Relaxed surfaces of ZnTePO6H (P21)

Miller indices refer to the conventional cell with roughly a = 4.6 Å, b = 5.1 Å, c = 9.7 Å, beta = 95.5°. A slab's termination, or an adsorbate's site, needn't be the most stable one. Unless it was free, the lattice is the bulk crystal's, which may come from another functional.

A (10-1) slab (6 H, 36 O, 6 P, 6 Te and 6 Zn atoms), relaxed in r2SCAN+D4:
60
Lattice="5.1678 0 0 0 10.3236 0 0 0 26.8529" pbc="T T F"
O 1.048 0.674 6.391
Te 1.776 2.109 7.315
O 2.23 7.862 7.394
Zn 1.492 9.581 7.581
O 4.134 6.366 8.04
H 3.927 5.338 8.139
O 2.777 0.967 8.365
O 3.667 3.992 8.386
O 0.244 2.193 8.514
P 3.04 7.31 8.547
P 4.757 3.425 9.279
O 3.714 8.481 9.308
H 1.584 5.8 9.405
O 1.076 9.571 9.487
O 2.139 6.597 9.624
O 0.667 4.393 9.685
Zn 2.552 0.394 10.299
O 4.061 2.746 10.515
Te 0.027 8.707 10.761
O 1.491 1.875 11.086
O 4.283 10.29 11.198
Te 2.362 3.443 11.622
O 1.759 9.366 12
Zn 4.968 1.584 12.238
O 4.189 5.44 12.589
H 3.906 6.406 12.735
O 3.66 7.889 12.814
O 0.639 3.596 12.929
O 3.261 2.497 12.977
P 2.59 8.876 13.209
P 0.006 4.823 13.643
O 0.677 0.878 13.876
O 3.223 10.102 13.924
O 1.076 5.809 14.039
H 1.322 7.293 14.118
O 1.605 8.259 14.264
Zn 2.384 1.79 14.615
O 4.343 4.332 14.853
Te 4.946 10.255 15.231
O 1.7 3.408 15.655
O 4.075 1.5 15.767
Te 2.611 4.991 16.092
O 1.477 0.629 16.337
Zn 5.136 2.981 16.554
O 4.723 7.101 17.229
O 3.251 9.306 17.168
O 3.66 4.128 17.366
H 4.168 7.898 17.448
O 1.13 5.217 17.545
P 2.174 10.273 17.573
O 2.828 1.182 18.339
P 0.456 6.388 18.306
O 0.193 2.408 18.488
O 1.083 9.707 18.467
H 1.343 8.36 18.713
O 1.55 7.332 18.813
Zn 4.076 4.118 19.272
Te 4.36 1.266 19.538
O 4.814 5.836 19.459
O 3.632 2.701 20.462

A (100) slab (6 H, 36 O, 6 P, 6 Te and 6 Zn atoms), relaxed in r2SCAN+D4:
60
Lattice="5.1678 0 0 0 9.6547 0 0 0 27.9121" pbc="T T F"
O 1.51 8.476 6.844
O 0.348 2.122 7.189
Zn 1.084 0.478 7.652
O 4.025 4.003 7.764
Te 0.672 7.282 7.985
P 4.98 2.927 8.364
H 3.973 4.765 8.417
O 4.879 8.617 8.807
O 4.085 1.909 9.204
O 0.873 3.555 9.243
O 2.176 7.327 9.266
O 1.559 0.75 9.531
O 4.166 5.802 9.509
H 1.479 4.733 10.13
P 2.986 6.395 10.221
Te 2.559 1.946 10.547
Zn 5.167 9.604 10.584
O 1.988 5.321 10.779
O 3.424 0.483 11.386
O 3.468 7.22 11.425
O 0.964 8.279 11.708
O 0.71 1.585 11.926
O 4.232 3.366 12.454
Te 0.112 6.899 12.656
Zn 2.659 8.871 12.729
P 0.076 2.343 13.094
H 3.907 4.093 13.074
O 4.371 8.149 13.708
O 1.103 3.067 13.931
O 1.803 7.036 13.944
O 4.387 1.359 13.969
O 3.687 5.328 13.981
O 1.787 0.245 14.204
H 1.323 4.302 14.838
P 2.66 6.052 14.818
Zn 0.075 9.179 15.183
Te 2.696 1.496 15.256
O 1.648 5.029 15.458
O 3.294 6.81 15.986
O 3.548 0.116 16.204
O 0.884 1.174 16.487
O 0.84 7.912 16.526
O 4.572 3.073 17.134
Zn 2.583 8.445 17.328
Te 5.143 6.449 17.365
P 0.403 1.999 17.691
H 4.063 3.662 17.782
O 1.582 2.592 18.403
O 4.143 7.645 18.381
O 4.76 1.068 18.646
O 3.457 4.84 18.669
O 1.501 6.486 18.708
O 2.295 9.432 19.105
H 1.389 3.629 19.495
P 2.397 5.468 19.548
Te 3.256 1.113 19.927
O 1.441 4.391 20.148
Zn 3.668 7.917 20.26
O 2.932 6.273 20.723
O 4.094 9.573 21.068

A (001) slab (4 H, 24 O, 4 P, 4 Te and 4 Zn atoms), relaxed in r2SCAN+D4:
40
Lattice="4.6341 0 0 0 5.1678 0 0 0 33.1478" pbc="T T F"
H 2.713 1.211 7.335
O 3.297 1.841 7.776
O 1.82 3.887 8.115
P 2.525 2.771 8.835
Te 0.252 5.125 9.529
O 1.613 1.833 9.645
O 3.71 3.339 9.686
O 1.272 4.278 10.847
O 3.939 0.863 10.884
Zn 0.287 2.556 11.449
Zn 2.598 5.156 12.074
O 3.58 3.452 12.642
O 1.61 1.693 12.675
O 3.853 0.758 13.816
O 1.289 4.384 13.827
Te 2.616 2.568 13.985
P 0.331 0.092 14.678
O 1.066 1.147 15.471
O 4.18 4.294 15.643
H 0.111 3.936 16.402
H 1.898 1.352 16.746
O 2.463 1.71 17.504
O 0.943 3.731 17.677
P 1.678 2.676 18.47
Te 4.027 5.152 19.163
O 0.72 1.8 19.32
O 2.791 3.342 19.332
O 3.063 0.868 20.506
O 0.399 4.277 20.473
Zn 4.045 2.572 21.074
Zn 1.722 5.14 21.698
O 0.737 1.694 22.301
O 2.704 3.447 22.263
O 2.933 0.755 23.461
O 0.396 4.417 23.503
Te 1.757 2.541 23.619
P 4.118 0.187 24.313
O 0.189 1.303 25.033
O 3.346 4.425 25.371
H 3.931 3.795 25.813
